Relaxed point defects in Zn2Ga2O5 (R3m)

Each is one defect in a periodic cell, named by the atoms that it adds and removes. Nearby atoms may have rearranged, and its site needn't be the most stable one. Unless it was free, the lattice is the bulk crystal's, which may come from another functional.

One O vacancy (Ga18O44Zn18, charge +2), loosely relaxed in r2SCAN:
80
Lattice="-9.529 0 0 -4.7645 8.2523 0 -1.5882 -0.9169 -11.2117" pbc="T T T"
O -11.136 0.927 -10.537
O -7.938 0.919 -10.535
O -4.752 0.936 -10.534
O -12.712 3.664 -10.511
O -9.547 3.67 -10.534
O -6.333 3.672 -10.534
O -14.293 6.395 -10.537
O -11.125 6.403 -10.535
O -7.941 4.723 -8.704
O -9.409 7.269 -8.705
O -6.469 7.269 -8.699
O -9.537 1.838 -8.551
Ga -11.128 0.895 -8.536
Ga -7.941 0.917 -8.524
Ga -4.75 0.897 -8.539
O -6.343 1.84 -8.543
O -3.174 1.831 -8.523
Ga -12.706 3.669 -8.515
Ga -9.515 3.689 -8.535
Ga -6.364 3.692 -8.539
O -11.113 4.587 -8.527
O -4.767 4.588 -8.523
Ga -14.32 6.42 -8.538
Ga -11.092 6.422 -8.537
O -12.706 7.326 -8.548
Ga -7.939 6.42 -8.021
O -11.121 0.874 -6.557
O -4.763 0.867 -6.563
O -9.494 3.697 -6.558
O -6.401 3.705 -6.564
O -14.342 6.448 -6.561
O -11.079 6.447 -6.561
O -7.948 0.921 -6.538
O -12.712 3.671 -6.512
O -7.946 6.422 -6.217
Zn -9.542 1.844 -5.866
Zn -6.347 1.846 -5.897
Zn -3.181 1.826 -5.855
Zn -11.116 4.597 -5.854
Zn -4.78 4.599 -5.858
Zn -12.712 7.332 -5.87
Zn -7.949 4.493 -5.698
Zn -9.619 7.387 -5.698
Zn -6.274 7.39 -5.698
O -9.532 1.828 -3.889
O -6.348 1.839 -3.917
O -3.185 1.812 -3.879
O -11.113 4.59 -3.886
O -4.788 4.589 -3.881
O -12.714 7.338 -3.893
O -7.929 4.578 -3.791
O -6.348 7.339 -3.794
O -9.529 7.351 -3.791
Ga -7.929 0.922 -2.969
Ga -3.176 3.666 -2.952
Ga -4.784 0.934 -2.936
Ga -1.585 0.929 -2.912
Ga -6.346 3.643 -2.936
Ga -9.538 3.659 -2.904
Ga -11.128 6.413 -2.905
Ga -7.946 6.414 -2.873
Ga -4.751 6.412 -2.914
O -9.529 -0.006 -1.954
O -6.371 0.013 -1.966
O -11.118 2.745 -1.98
O -7.935 2.722 -1.965
O -4.767 2.746 -1.974
O -12.707 5.496 -1.981
O -9.539 5.491 -1.953
O -3.142 -0.006 -1.926
O -6.336 5.528 -1.927
Zn -9.285 0.14 -0.088
Zn -3.407 0.136 -0.062
Zn -6.353 5.238 -0.062
Zn -6.358 0.005 -0.008
Zn -7.941 2.746 -0.007
Zn -11.12 2.782 -0.024
Zn -4.768 2.752 -0.009
Zn -12.681 5.481 -0.025
Zn -9.561 5.484 -0.004

One Zn vacancy (Ga18O45Zn17, charge -2), relaxed in r2SCAN:
80
Lattice="-9.529 0 0 -4.7645 8.2523 0 -1.5882 -0.9169 -11.2117" pbc="T T T"
Zn -12.696 1.832 -11.205
Zn -9.537 1.838 -11.196
Zn -14.285 4.589 -11.204
Zn -7.945 4.586 -11.194
Zn -12.7 7.324 -11.196
Zn -9.528 7.329 -11.193
Zn -6.344 7.338 -11.139
O -7.932 0.919 -10.555
O -4.771 0.926 -10.551
O -11.116 0.938 -10.526
O -12.691 3.671 -10.532
O -9.541 3.673 -10.521
O -6.346 3.658 -10.55
O -14.271 6.405 -10.526
O -11.115 6.396 -10.524
O -7.952 6.41 -10.533
O -9.51 1.831 -8.587
O -6.35 1.833 -8.551
O -3.186 1.834 -8.583
O -7.929 4.57 -8.591
O -4.762 4.569 -8.584
O -12.689 7.346 -8.589
O -9.532 7.348 -8.592
O -6.345 7.334 -8.636
Ga -7.935 0.916 -8.533
Ga -4.762 0.919 -8.534
Ga -12.705 3.662 -8.499
Ga -9.517 3.66 -8.492
Ga -6.345 3.666 -8.533
O -11.111 4.582 -8.497
Ga -11.111 6.423 -8.493
Ga -11.114 0.906 -8.439
Ga -14.293 6.421 -8.446
Ga -7.927 6.423 -8.447
O -11.118 1.003 -6.574
O -14.219 6.381 -6.579
O -8.019 6.379 -6.581
O -7.93 0.925 -6.539
O -4.776 0.928 -6.539
O -12.728 3.658 -6.513
O -9.501 3.653 -6.513
O -6.35 3.662 -6.539
O -11.116 6.451 -6.512
Zn -11.115 4.587 -5.878
Zn -9.56 1.778 -5.831
Zn -6.355 1.84 -5.832
Zn -3.147 1.786 -5.832
Zn -7.907 4.644 -5.835
Zn -4.794 4.645 -5.832
Zn -12.77 7.341 -5.832
Zn -9.467 7.344 -5.835
O -9.518 1.833 -3.863
O -6.36 1.829 -3.865
O -3.186 1.835 -3.865
O -11.12 4.582 -3.894
O -7.942 4.57 -3.869
O -4.767 4.577 -3.867
O -12.699 7.344 -3.864
O -9.542 7.34 -3.869
O -6.347 7.335 -3.748
Ga -7.903 6.435 -2.956
Ga -7.949 0.909 -2.892
Ga -4.763 0.909 -2.912
Ga -1.582 0.872 -2.94
Ga -9.531 3.661 -2.932
Ga -6.355 3.667 -2.911
Ga -3.179 3.664 -2.932
Ga -11.12 6.415 -2.931
Ga -4.795 6.439 -2.942
O -6.347 -0.003 -1.961
O -11.117 2.749 -1.974
O -7.935 2.748 -1.961
O -4.767 2.743 -1.975
O -12.697 5.491 -1.973
O -9.525 5.497 -1.984
O -9.481 0.018 -1.915
O -3.219 0.019 -1.944
O -6.351 5.444 -1.944
Zn -4.766 2.751 -0.014
Zn -9.526 5.497 -0.014

One Zn vacancy (Ga18O45Zn17, charge -1, atomic moments summing to 0.9 μB), relaxed in r2SCAN:
80
Lattice="-9.529 0 0 -4.7645 8.2523 0 -1.5882 -0.9169 -11.2117" pbc="T T T"
Zn -1.585 -0.915 -11.181
Zn -9.537 1.837 -11.199
Zn -7.944 4.588 -11.199
Zn -12.7 7.325 -11.21
Zn -9.524 7.332 -11.203
O -11.117 0.924 -10.508
O -7.933 0.914 -10.54
O -4.771 0.925 -10.537
O -12.691 3.672 -10.537
O -9.546 3.677 -10.518
O -6.343 3.658 -10.536
O -14.279 6.405 -10.523
O -11.115 6.393 -10.526
O -7.943 6.416 -10.514
O -9.51 1.833 -8.563
O -3.183 1.835 -8.555
O -7.93 4.572 -8.566
O -12.69 7.341 -8.551
O -9.531 7.346 -8.561
O -6.338 7.329 -8.568
Ga -11.111 0.907 -8.465
Ga -7.934 0.917 -8.539
Ga -4.763 0.921 -8.537
O -6.351 1.835 -8.521
Ga -12.702 3.66 -8.54
Ga -9.519 3.663 -8.511
Ga -6.346 3.666 -8.54
O -11.115 4.584 -8.473
O -4.758 4.571 -8.546
Ga -14.289 6.417 -8.505
Ga -11.108 6.421 -8.531
Ga -7.927 6.422 -8.471
O -11.123 1.015 -6.565
O -14.198 6.37 -6.564
O -8.029 6.378 -6.568
O -7.939 0.923 -6.525
O -4.776 0.93 -6.528
O -12.728 3.659 -6.505
O -9.502 3.657 -6.509
O -6.35 3.672 -6.525
O -11.116 6.45 -6.503
Zn -11.109 4.581 -5.876
Zn -9.557 1.795 -5.83
Zn -6.36 1.844 -5.83
Zn -3.158 1.789 -5.828
Zn -7.916 4.63 -5.831
Zn -4.789 4.617 -5.828
Zn -12.742 7.352 -5.829
Zn -9.474 7.355 -5.83
O -9.521 1.835 -3.868
O -6.358 1.832 -3.867
O -3.188 1.836 -3.872
O -11.123 4.581 -3.899
O -7.94 4.573 -3.871
O -4.768 4.575 -3.872
O -12.699 7.344 -3.872
O -9.541 7.344 -3.875
O -6.347 7.334 -3.766
Ga -7.9 6.437 -2.962
Ga -7.946 0.915 -2.901
Ga -4.764 0.912 -2.911
Ga -1.585 0.87 -2.95
Ga -9.53 3.66 -2.936
Ga -6.357 3.666 -2.91
Ga -3.178 3.662 -2.932
Ga -11.12 6.415 -2.938
Ga -4.8 6.438 -2.946
O -6.349 -0.004 -1.963
O -11.116 2.748 -1.976
O -7.939 2.748 -1.955
O -4.766 2.745 -1.973
O -12.699 5.495 -1.981
O -9.526 5.498 -1.999
O -9.482 0.018 -1.934
O -3.216 0.017 -1.945
O -6.35 5.447 -1.942
Zn -11.108 2.742 -0.005
Zn -4.767 2.75 -0.02
Zn -12.703 5.501 -0.015
Zn -9.525 5.496 -0.048

One Ga vacancy (Ga17O45Zn18, charge -3), loosely relaxed in r2SCAN:
80
Lattice="-9.529 0 0 -4.7645 8.2523 0 -1.5882 -0.9169 -11.2117" pbc="T T T"
Zn -7.948 -0.913 -11.172
Zn -9.532 1.83 -11.173
Zn -6.351 1.84 -11.201
Zn -3.174 1.818 -11.189
Zn -4.778 4.602 -11.189
Zn -6.395 7.315 -11.145
O -7.98 6.401 -10.871
O -4.777 0.884 -10.552
O -12.69 3.679 -10.561
O -9.508 3.675 -10.55
O -11.103 6.435 -10.551
O -11.109 0.908 -10.507
O -7.933 0.925 -10.513
O -6.387 3.679 -10.549
O -14.3 6.435 -10.506
O -3.178 1.835 -8.561
O -11.109 4.59 -8.562
O -4.761 4.584 -8.562
Ga -4.743 0.843 -8.542
Ga -11.127 0.858 -8.506
Ga -7.932 0.924 -8.507
O -6.33 1.849 -8.54
O -9.529 1.854 -8.533
Ga -12.695 3.672 -8.539
Ga -9.47 3.734 -8.548
Ga -6.404 3.727 -8.541
Ga -14.349 6.44 -8.505
Ga -11.035 6.437 -8.549
O -12.69 7.327 -8.536
O -7.934 4.652 -8.33
O -9.474 7.307 -8.336
O -6.39 7.313 -8.342
O -12.7 3.673 -6.551
O -7.941 0.923 -6.505
O -11.116 0.983 -6.488
O -4.763 0.978 -6.495
O -6.301 3.649 -6.494
O -9.582 3.653 -6.5
O -14.24 6.394 -6.488
O -11.164 6.39 -6.501
Zn -7.944 4.598 -6.055
Zn -9.526 7.335 -6.053
Zn -6.344 7.345 -6.022
Zn -6.352 1.842 -5.818
Zn -9.525 1.854 -5.812
Zn -3.181 1.861 -5.828
Zn -11.132 4.584 -5.825
Zn -4.743 4.575 -5.829
Zn -12.693 7.341 -5.81
O -7.936 6.429 -5.532
O -3.178 1.883 -3.882
O -7.966 4.424 -3.896
O -11.152 4.565 -3.869
O -4.721 4.56 -3.883
O -9.688 7.396 -3.899
O -6.203 7.421 -3.889
O -9.524 1.842 -3.85
O -6.367 1.829 -3.848
O -12.698 7.335 -3.849
Ga -7.939 6.424 -3.418
Ga -7.944 0.913 -2.86
Ga -4.78 0.9 -2.937
Ga -1.573 0.901 -2.915
Ga -9.523 3.665 -2.919
Ga -6.373 3.664 -2.934
Ga -3.182 3.662 -2.925
Ga -11.116 6.423 -2.919
Ga -4.769 6.435 -2.914
O -3.204 0.024 -2.101
O -6.331 5.456 -2.091
O -11.117 2.737 -1.952
O -4.767 2.742 -1.961
O -12.709 5.501 -1.952
O -9.562 5.48 -2.018
O -9.472 0.028 -1.94
O -6.374 0.01 -1.916
O -7.939 2.722 -1.918
Zn -9.496 5.522 -0.054
Zn -6.37 5.518 -0.111
Zn -7.942 8.233 -0.113

One Ga vacancy (Ga17O45Zn18, charge -2, atomic moments summing to 0.9 μB), loosely relaxed in r2SCAN:
80
Lattice="-9.529 0 0 -4.7645 8.2523 0 -1.5882 -0.9169 -11.2117" pbc="T T T"
Zn -11.11 -0.911 -11.167
Zn -7.947 -0.915 -11.173
Zn -9.534 1.832 -11.175
Zn -6.35 1.841 -11.199
Zn -3.173 1.831 -11.201
Zn -14.296 4.595 -11.2
O -7.971 6.404 -10.862
O -4.765 0.887 -10.554
O -12.691 3.678 -10.556
O -9.516 3.687 -10.555
O -6.38 3.688 -10.551
O -11.095 6.424 -10.556
O -11.12 0.909 -10.512
O -7.935 0.924 -10.516
O -14.304 6.425 -10.51
O -3.177 1.831 -8.553
O -11.103 4.594 -8.554
O -4.765 4.587 -8.553
Ga -4.748 0.846 -8.545
Ga -11.124 0.855 -8.505
Ga -7.933 0.925 -8.512
O -9.536 1.855 -8.535
O -6.328 1.851 -8.544
Ga -12.696 3.673 -8.538
Ga -9.467 3.728 -8.547
Ga -6.405 3.723 -8.542
Ga -14.349 6.445 -8.503
Ga -11.035 6.446 -8.547
O -12.69 7.323 -8.538
O -7.935 4.662 -8.357
O -9.46 7.305 -8.364
O -6.396 7.31 -8.36
O -7.944 0.925 -6.51
O -11.121 0.978 -6.485
O -4.764 0.97 -6.501
O -12.699 3.672 -6.547
O -9.575 3.659 -6.5
O -6.307 3.653 -6.499
O -14.243 6.393 -6.485
O -11.154 6.395 -6.502
Zn -7.939 4.593 -6.048
Zn -9.524 7.338 -6.048
Zn -6.341 7.343 -6.024
Zn -6.357 1.84 -5.82
Zn -9.526 1.853 -5.813
Zn -3.186 1.859 -5.827
Zn -11.132 4.586 -5.826
Zn -4.744 4.573 -5.826
Zn -12.692 7.347 -5.813
O -7.936 6.427 -5.551
O -6.367 1.827 -3.851
O -3.182 1.868 -3.88
O -7.952 4.434 -3.882
O -11.15 4.566 -3.872
O -4.737 4.563 -3.879
O -9.669 7.402 -3.883
O -6.22 7.411 -3.874
O -9.523 1.829 -3.846
O -12.708 7.342 -3.846
Ga -7.949 6.418 -3.435
Ga -7.941 0.915 -2.862
Ga -4.782 0.909 -2.927
Ga -1.581 0.913 -2.922
Ga -9.525 3.664 -2.914
Ga -6.366 3.655 -2.927
Ga -3.182 3.662 -2.926
Ga -11.119 6.421 -2.913
Ga -4.762 6.423 -2.921
O -3.189 0.028 -2.058
O -6.321 5.466 -2.053
O -11.119 2.738 -1.956
O -4.764 2.744 -1.955
O -12.711 5.498 -1.955
O -9.562 5.478 -2.024
O -9.496 0.015 -1.919
O -6.375 0.009 -1.917
O -7.94 2.721 -1.918
Zn -3.214 0.009 -0.112
Zn -9.515 5.515 -0.067
Zn -6.367 5.469 -0.111

One interstitial O atom (Ga18O46Zn18, charge -2), loosely relaxed in r2SCAN:
82
Lattice="-9.529 0 0 -4.7645 8.2523 0 -1.5882 -0.9169 -11.2117" pbc="T T T"
O -12.664 3.696 -10.563
O -11.1 0.927 -10.533
O -7.932 0.925 -10.528
O -4.756 0.909 -10.537
O -6.361 3.683 -10.543
O -14.282 6.431 -10.533
O -9.511 3.577 -10.419
O -11.193 6.484 -10.419
O -7.842 6.477 -10.41
Ga -4.751 0.913 -8.571
O -3.161 1.837 -8.553
Ga -12.677 3.684 -8.618
Ga -6.349 3.679 -8.575
O -4.755 4.595 -8.553
Ga -11.104 0.921 -8.549
Ga -7.926 0.925 -8.547
O -6.338 1.841 -8.531
Ga -9.504 3.664 -8.515
O -11.088 4.601 -8.482
O -7.923 4.601 -8.475
Ga -14.284 6.427 -8.549
Ga -11.108 6.442 -8.515
Ga -7.909 6.436 -8.497
O -9.506 7.34 -8.48
O -9.516 1.814 -8.437
O -12.717 7.354 -8.437
O -6.315 7.357 -8.448
O -12.701 3.674 -6.634
O -11.117 0.919 -6.513
O -7.905 0.943 -6.51
O -4.754 0.921 -6.547
O -9.491 3.682 -6.509
O -6.345 3.675 -6.548
O -14.297 6.423 -6.51
O -7.921 6.436 -6.484
O -11.088 6.454 -6.509
Zn -9.519 1.837 -5.87
Zn -6.319 1.855 -5.854
Zn -3.173 1.873 -5.912
Zn -11.13 4.585 -5.933
Zn -4.735 4.574 -5.912
Zn -12.704 7.351 -5.871
Zn -7.909 4.602 -5.811
Zn -9.502 7.36 -5.799
Zn -6.339 7.352 -5.789
O -3.166 1.922 -3.999
O -11.181 4.55 -4.014
O -4.685 4.539 -3.998
O -9.521 1.839 -3.899
O -6.333 1.841 -3.892
O -12.695 7.34 -3.9
O -7.916 4.617 -3.831
O -9.484 7.337 -3.822
O -6.375 7.327 -3.809
Ga -9.567 3.665 -2.955
Ga -3.158 3.671 -3.023
Ga -11.133 6.375 -2.954
Ga -7.929 0.92 -2.922
Ga -4.725 0.97 -2.932
Ga -1.603 0.968 -2.939
Ga -6.276 3.671 -2.943
Ga -4.723 6.385 -2.937
Ga -7.94 6.403 -2.816
O -9.493 0.012 -1.987
O -6.359 0.013 -1.994
O -3.162 0.451 -1.996
O -7.926 2.729 -1.996
O -11.105 2.769 -2.012
O -4.74 2.764 -2.008
O -9.849 5.307 -2.04
O -5.974 5.297 -2.013
O -12.685 5.497 -2.012
O -7.922 6.439 -1.008
Zn -11.117 2.757 -0.055
Zn -7.929 2.766 -0.051
Zn -4.747 2.762 -0.056
Zn -12.703 5.505 -0.054
Zn -9.43 5.565 -0.093
Zn -6.414 5.562 -0.078
Zn -7.923 8.179 -0.073
Zn -9.527 0.008 -0.041
Zn -6.341 0.009 -0.049

One interstitial O atom (Ga18O46Zn18, charge -1, atomic moments summing to 0.9 μB), loosely relaxed in r2SCAN:
82
Lattice="-9.529 0 0 -4.7645 8.2523 0 -1.5882 -0.9169 -11.2117" pbc="T T T"
Zn -7.908 4.586 -11.178
O -4.738 0.871 -10.555
O -12.629 3.688 -10.571
O -11.092 0.917 -10.53
O -7.908 0.914 -10.534
O -6.295 3.651 -10.512
O -14.259 6.417 -10.54
O -11.109 6.433 -10.515
O -9.485 3.595 -10.432
O -7.852 6.446 -10.423
Ga -4.74 0.907 -8.582
O -3.155 1.837 -8.559
Ga -12.659 3.68 -8.611
Ga -11.09 6.424 -8.555
Ga -11.097 0.919 -8.537
Ga -7.914 0.919 -8.543
O -9.507 1.813 -8.457
O -6.325 1.832 -8.529
Ga -9.486 3.657 -8.496
Ga -6.315 3.671 -8.538
O -11.068 4.593 -8.498
O -7.9 4.588 -8.489
O -4.727 4.596 -8.544
Ga -14.268 6.426 -8.545
Ga -7.899 6.427 -8.488
O -12.683 7.341 -8.512
O -9.499 7.331 -8.486
O -6.308 7.35 -8.468
O -4.746 0.931 -6.555
O -12.686 3.677 -6.611
O -11.109 0.917 -6.509
O -7.912 0.929 -6.52
O -9.481 3.679 -6.494
O -6.332 3.68 -6.533
O -14.283 6.434 -6.521
O -11.105 6.438 -6.533
O -7.917 6.428 -6.483
Zn -6.322 1.845 -5.866
Zn -3.167 1.869 -5.9
Zn -11.115 4.588 -5.905
Zn -4.721 4.588 -5.895
Zn -12.691 7.347 -5.859
Zn -9.522 7.361 -5.862
Zn -9.513 1.832 -5.847
Zn -7.899 4.597 -5.793
Zn -6.328 7.347 -5.794
O -3.193 1.926 -3.973
O -11.191 4.575 -3.974
O -4.75 4.589 -3.961
O -9.557 1.859 -3.878
O -6.387 1.874 -3.898
O -12.751 7.368 -3.891
O -9.579 7.384 -3.884
O -7.933 4.666 -3.806
O -6.417 7.311 -3.802
Ga -4.801 1.005 -2.954
Ga -3.203 3.695 -3.002
Ga -11.198 6.425 -2.955
Ga -7.983 0.951 -2.912
Ga -1.648 0.977 -2.93
Ga -9.604 3.703 -2.937
Ga -6.345 3.674 -2.926
Ga -4.764 6.417 -2.925
Ga -8.083 6.501 -2.946
O -9.553 0.024 -1.972
O -6.401 0.041 -1.998
O -3.26 0.338 -2.029
O -11.144 2.782 -1.998
O -7.968 2.772 -1.976
O -4.772 2.765 -2.01
O -9.819 5.434 -2.043
O -12.705 5.519 -2.01
O -5.91 5.247 -1.886
O -7.694 6.329 -1.147
Zn -4.723 2.744 -0.05
Zn -12.664 5.494 -0.05
Zn -9.383 5.523 -0.11
Zn -7.875 8.158 -0.104
Zn -6.319 -0.004 -0.043
Zn -11.103 2.749 -0.036
Zn -7.913 2.745 -0.016
Zn -14.27 8.247 -0.01

One interstitial Zn atom (Ga18O45Zn19, charge +2), loosely relaxed in r2SCAN:
82
Lattice="-9.529 0 0 -4.7645 8.2523 0 -1.5882 -0.9169 -11.2117" pbc="T T T"
Zn -11.11 -0.913 -11.2
Zn -7.937 -0.912 -11.195
Zn -12.685 1.816 -11.187
Zn -9.524 1.835 -11.193
Zn -6.379 1.819 -11.172
Zn -14.302 4.613 -11.182
O -11.089 0.909 -10.498
O -7.968 0.901 -10.486
O -4.765 0.898 -10.541
O -12.695 3.674 -10.549
O -9.536 3.683 -10.495
O -6.374 3.677 -10.541
O -14.284 6.449 -10.497
O -11.104 6.408 -10.496
O -7.944 6.414 -10.493
Ga -4.762 0.94 -8.581
O -6.363 1.826 -8.576
O -3.159 1.821 -8.585
Ga -12.736 3.65 -8.593
Ga -6.334 3.656 -8.58
O -4.768 4.603 -8.589
Ga -11.104 0.917 -8.496
Ga -7.943 0.914 -8.486
Ga -9.531 3.679 -8.545
Ga -14.284 6.427 -8.494
Ga -11.104 6.412 -8.547
Ga -7.936 6.42 -8.538
O -9.523 1.86 -8.435
O -11.136 4.574 -8.411
O -7.933 4.58 -8.417
O -12.676 7.325 -8.436
O -9.524 7.346 -8.418
O -6.357 7.33 -8.446
O -4.766 1.071 -6.581
O -6.226 3.595 -6.58
O -3.33 3.584 -6.59
O -11.123 0.932 -6.486
O -7.939 0.923 -6.481
O -14.282 6.411 -6.487
O -9.536 3.745 -6.398
O -11.052 6.389 -6.399
O -7.97 6.401 -6.423
Zn -11.347 4.468 -6.036
Zn -7.737 4.485 -6.018
Zn -9.505 7.571 -6.013
Zn -6.369 1.828 -5.794
Zn -3.164 1.825 -5.788
Zn -9.53 1.854 -5.815
Zn -4.773 4.606 -5.786
Zn -12.689 7.334 -5.812
Zn -6.339 7.346 -5.82
Zn -9.56 5.488 -4.876
O -11.089 4.607 -3.916
O -7.997 4.618 -3.924
O -9.518 7.278 -3.925
O -9.528 1.833 -3.838
O -6.348 1.837 -3.837
O -3.188 1.841 -3.835
O -4.768 4.573 -3.834
O -12.705 7.335 -3.834
O -6.348 7.34 -3.844
Ga -7.95 0.91 -2.914
Ga -4.762 0.944 -2.874
Ga -1.58 0.912 -2.914
Ga -6.323 3.65 -2.87
Ga -3.197 3.653 -2.865
Ga -4.768 6.423 -2.913
Ga -9.53 3.596 -2.816
Ga -11.185 6.444 -2.808
Ga -7.884 6.453 -2.837
O -6.319 -0.004 -1.956
O -3.192 -0.006 -1.959
O -11.124 2.758 -1.952
O -7.921 2.773 -1.955
O -9.531 5.499 -1.97
O -6.369 5.481 -1.961
O -9.53 -0.007 -1.947
O -4.763 2.745 -1.929
O -12.704 5.481 -1.949
Zn -9.53 5.505 -0.012
Zn -6.364 5.508 -0.001
Zn -7.936 8.243 0

One interstitial Ga atom (Ga19O45Zn18, charge +3), loosely relaxed in r2SCAN:
82
Lattice="-9.529 0 0 -4.7645 8.2523 0 -1.5882 -0.9169 -11.2117" pbc="T T T"
Zn -7.93 -0.916 -11.195
Zn -12.664 1.826 -11.194
Zn -9.521 1.843 -11.2
Zn -14.28 4.626 -11.194
Zn -6.385 1.816 -11.13
O -7.937 6.423 -10.728
O -4.743 0.892 -10.557
O -12.673 3.687 -10.565
O -6.365 3.7 -10.558
O -11.073 0.901 -10.483
O -7.987 0.892 -10.475
O -9.499 3.697 -10.489
O -11.081 6.432 -10.471
O -14.291 6.466 -10.483
Ga -7.929 6.428 -8.894
Ga -4.742 0.951 -8.607
O -6.358 1.828 -8.636
O -3.14 1.832 -8.61
Ga -12.714 3.661 -8.616
Ga -9.502 3.71 -8.556
Ga -6.308 3.665 -8.611
O -4.746 4.616 -8.613
Ga -11.098 0.915 -8.482
Ga -7.941 0.918 -8.484
Ga -14.29 6.437 -8.483
Ga -11.07 6.423 -8.526
O -9.518 1.893 -8.39
O -11.11 4.584 -8.399
O -7.905 4.656 -8.391
O -12.657 7.318 -8.398
O -9.448 7.33 -8.391
O -6.421 7.299 -8.383
O -4.766 1.132 -6.625
O -6.165 3.559 -6.63
O -3.328 3.582 -6.618
O -11.118 0.927 -6.482
O -7.928 0.929 -6.484
O -14.298 6.42 -6.484
O -10.995 6.373 -6.354
O -9.502 3.823 -6.325
Zn -7.634 4.471 -6.096
O -8.083 6.348 -6.086
Zn -9.512 7.662 -6.062
Zn -11.373 4.447 -6.03
Zn -6.371 1.827 -5.789
Zn -3.154 1.837 -5.799
Zn -9.524 1.871 -5.829
Zn -4.752 4.61 -5.801
Zn -12.686 7.332 -5.827
Zn -6.378 7.334 -5.827
Ga -9.48 5.511 -4.972
O -10.93 4.693 -3.987
O -9.527 1.848 -3.853
O -8.063 4.619 -3.941
O -4.75 4.551 -3.851
O -9.565 7.195 -3.947
O -12.691 7.329 -3.854
O -6.342 1.837 -3.84
O -3.199 1.861 -3.848
O -6.34 7.344 -3.845
Ga -1.572 0.919 -2.957
Ga -4.751 6.425 -2.958
Ga -7.953 0.907 -2.935
Ga -4.774 0.961 -2.867
Ga -6.319 3.634 -2.875
Ga -9.516 3.609 -2.82
Ga -3.247 3.624 -2.815
Ga -11.158 6.45 -2.825
Ga -7.878 6.446 -2.845
O -9.51 0.003 -1.991
O -6.311 0.001 -1.96
O -3.221 0.002 -2.021
O -11.133 2.784 -1.977
O -7.914 2.774 -1.96
O -12.677 5.461 -1.976
O -6.361 5.454 -2.025
O -4.78 2.737 -1.897
O -9.503 5.509 -1.945
Zn -3.231 0.032 -0.091
Zn -9.448 0.052 -0.071
Zn -6.348 5.447 -0.099
Zn -9.505 5.527 -0.001

One interstitial Ga atom (Ga19O45Zn18, charge +1), loosely relaxed in r2SCAN:
82
Lattice="-9.529 0 0 -4.7645 8.2523 0 -1.5882 -0.9169 -11.2117" pbc="T T T"
Zn -7.948 -0.912 -11.19
Zn -4.837 -0.777 -11.188
Zn -12.694 1.835 -11.199
Zn -9.526 1.824 -11.192
Zn -6.348 1.84 -11.197
Zn -7.86 4.457 -11.193
Zn -14.288 4.594 -11.198
Zn -11.175 4.551 -11
O -7.93 6.427 -10.736
O -11.119 0.886 -10.486
O -7.929 0.923 -10.517
O -12.762 3.635 -10.46
O -9.482 3.658 -10.462
O -14.324 6.432 -10.486
O -11.098 6.461 -10.462
O -4.756 0.955 -10.441
O -6.321 3.66 -10.441
Ga -7.938 6.418 -8.91
O -11.115 4.58 -8.579
Ga -11.117 0.907 -8.51
Ga -7.937 0.913 -8.516
Ga -4.756 0.925 -8.478
O -9.523 1.821 -8.521
O -6.357 1.83 -8.489
O -3.165 1.828 -8.487
Ga -12.713 3.661 -8.468
Ga -9.521 3.662 -8.481
Ga -6.341 3.67 -8.479
O -4.762 4.594 -8.488
Ga -14.301 6.42 -8.511
Ga -11.112 6.42 -8.48
O -12.708 7.337 -8.529
O -7.934 4.674 -8.385
O -9.446 7.296 -8.385
O -6.434 7.287 -8.37
O -7.942 0.911 -6.504
O -11.114 0.967 -6.53
O -4.766 0.967 -6.512
O -9.587 3.643 -6.531
O -6.315 3.645 -6.513
O -12.693 3.678 -6.517
O -14.252 6.402 -6.532
O -11.164 6.38 -6.531
Zn -7.954 4.439 -5.95
Zn -6.248 7.4 -5.975
O -7.956 6.413 -5.915
Zn -9.662 7.404 -5.948
Zn -9.523 1.822 -5.809
Zn -6.368 1.828 -5.805
Zn -3.17 1.859 -5.819
Zn -11.137 4.574 -5.772
Zn -4.743 4.584 -5.82
Zn -12.713 7.342 -5.805
Ga -7.94 6.419 -4.048
O -9.534 1.85 -3.861
O -3.181 1.852 -3.879
O -7.96 4.494 -3.9
O -4.751 4.571 -3.88
O -12.696 7.328 -3.858
O -9.617 7.367 -3.895
O -6.278 7.382 -3.922
O -6.361 1.831 -3.848
O -11.124 4.581 -3.844
Ga -7.943 0.918 -2.909
Ga -4.785 0.953 -2.901
Ga -1.584 0.962 -2.927
Ga -9.565 3.639 -2.871
Ga -6.331 3.632 -2.904
Ga -3.182 3.663 -2.91
Ga -11.163 6.402 -2.867
Ga -4.724 6.4 -2.926
O -9.525 0.002 -2.008
O -6.359 -0.009 -1.94
O -3.193 0.191 -1.928
O -11.129 2.733 -1.938
O -7.95 2.749 -1.941
O -4.755 2.754 -1.943
O -6.193 5.394 -1.935
O -12.725 5.494 -1.938
O -9.735 5.387 -1.827
Ga -7.991 6.396 -1.605
Zn -9.453 0.045 -0.099
